Relaxed structures from a DFT study of the (213) twin boundary in C11b WSi2

They can include metastable forms and reference structures, such as a clean host or a free molecule. Learned potentials proposed many of the starting structures, and made any amorphous part.

One form of the boundary (WSi2), relaxed in r2SCAN:
{"group": "P2_1/m", "cell": {"a": 4.515, "b": 22.806, "c": 7.181, "beta": 99.15}, "sites": [["Si", "2e", 0.138, 0.75, 0.5692], ["Si", "2e", 0.4857, 0.75, 0.9041], ["Si", "4f", 0.063, 0.0824, 0.2569], ["Si", "4f", 0.0907, 0.5282, 0.3595], ["Si", "4f", 0.2165, 0.1384, 0.8706], ["Si", "4f", 0.2455, 0.0273, 0.9746], ["Si", "4f", 0.2978, 0.6931, 0.1796], ["Si", "4f", 0.3773, 0.1943, 0.4822], ["Si", "4f", 0.4012, 0.0831, 0.5894], ["Si", "4f", 0.4508, 0.6377, 0.7967], ["W", "2e", 0.1867, 0.25, 0.7703], ["W", "4f", 0.0337, 0.1884, 0.1519], ["W", "4f", 0.1149, 0.6391, 0.4624], ["W", "4f", 0.2693, 0.5823, 0.0785], ["W", "4f", 0.4222, 0.5269, 0.6913]]}

The cleaved cell (36 Si and 18 W atoms), relaxed in r2SCAN:
54
Lattice="7.1813 0 0 -0.7181 4.4571 0 0 0 35.8057" pbc="T T F"
Si 5.462 3.191 7.184
W 1.101 0.167 7.307
Si 3.212 1.602 7.315
Si 6.081 0.971 8.285
Si 1.06 2.469 8.334
W 3.23 3.923 8.475
Si 1.773 0.293 9.687
Si 3.951 1.757 9.705
W 6.078 3.243 9.7
Si 6.804 1.096 10.905
Si 3.944 4.048 10.929
W 1.789 2.573 10.959
Si 2.508 0.398 12.216
W 4.654 1.874 12.21
Si -0.368 3.357 12.195
W 0.363 1.199 13.448
Si 2.511 2.668 13.463
Si 4.659 4.172 13.453
Si 5.391 2.007 14.712
Si 0.358 3.488 14.724
W 3.23 0.509 14.756
W 5.393 4.303 15.876
Si 1.069 1.326 15.974
Si 3.262 2.775 16.003
Si 3.98 0.615 17.276
Si 6.143 2.164 17.274
W 1.059 3.625 17.276
Si 3.262 2.782 18.548
Si 1.072 1.329 18.57
W 5.391 4.31 18.676
W 3.233 0.518 19.8
Si 5.391 2.015 19.84
Si 0.361 3.495 19.822
W 0.366 1.205 21.096
Si 2.516 2.674 21.084
Si 4.66 4.181 21.097
Si 2.515 0.408 22.339
W 4.659 1.887 22.36
Si -0.367 3.371 22.358
Si 6.817 1.096 23.595
W 1.793 2.575 23.581
Si 3.945 4.052 23.613
Si 1.795 0.288 24.875
Si 3.937 1.793 24.904
W 6.101 3.27 24.855
Si 6.088 0.99 26.118
Si 1.083 2.456 26.099
W 3.207 3.941 26.106
W 1.083 0.165 27.331
Si 3.213 1.669 27.524
Si 5.378 3.167 27.475
W 5.417 0.865 28.497
Si 0.35 2.3 28.491
Si 2.597 3.886 28.622

The cleaved cell (36 Si and 18 W atoms), relaxed in r2SCAN:
54
Lattice="7.1813 0 0 -0.7181 4.4571 0 0 0 35.8057" pbc="T T F"
Si 4.83 3.059 6.708
W 5.383 0.865 7.797
Si 2.51 3.855 7.77
Si 0.355 2.285 7.886
Si 3.182 1.686 8.788
Si 5.423 3.175 9.042
W 1.094 0.163 9.066
Si 6.098 0.992 10.254
Si 1.105 2.453 10.301
W 3.241 3.939 10.269
Si 1.811 0.29 11.504
Si 3.949 1.796 11.478
W 6.121 3.271 11.543
Si 6.834 1.102 12.79
W 1.811 2.579 12.802
Si 3.962 4.057 12.771
Si 2.533 0.41 14.046
W 4.674 1.889 14.026
Si -0.346 3.37 14.035
W 0.386 1.206 15.291
Si 2.535 2.676 15.302
Si 4.678 4.184 15.289
Si 5.409 2.016 16.547
W 3.251 0.518 16.591
Si 0.379 3.497 16.564
W 5.411 4.312 17.712
Si 1.091 1.332 17.817
Si 3.28 2.785 17.838
Si 4.003 0.619 19.11
Si 6.166 2.171 19.116
W 1.08 3.632 19.11
Si 1.092 1.336 20.412
Si 3.28 2.789 20.389
W 5.413 4.316 20.51
W 3.252 0.524 21.627
Si 5.409 2.02 21.682
Si 0.378 3.497 21.664
W 0.388 1.21 22.928
Si 2.534 2.679 22.921
Si 4.679 4.183 22.941
Si 2.535 0.408 24.174
W 4.673 1.887 24.179
Si -0.351 3.369 24.206
W 1.807 2.57 25.417
Si 6.829 1.085 25.455
Si 3.955 4.061 25.474
Si 1.815 0.3 26.678
W 6.115 3.245 26.653
Si 3.998 1.804 26.77
W 3.184 3.944 27.907
Si 6.11 0.865 27.955
Si 1.009 2.44 28.025
W 1.102 0.157 29.016
Si 3.111 1.63 29.098
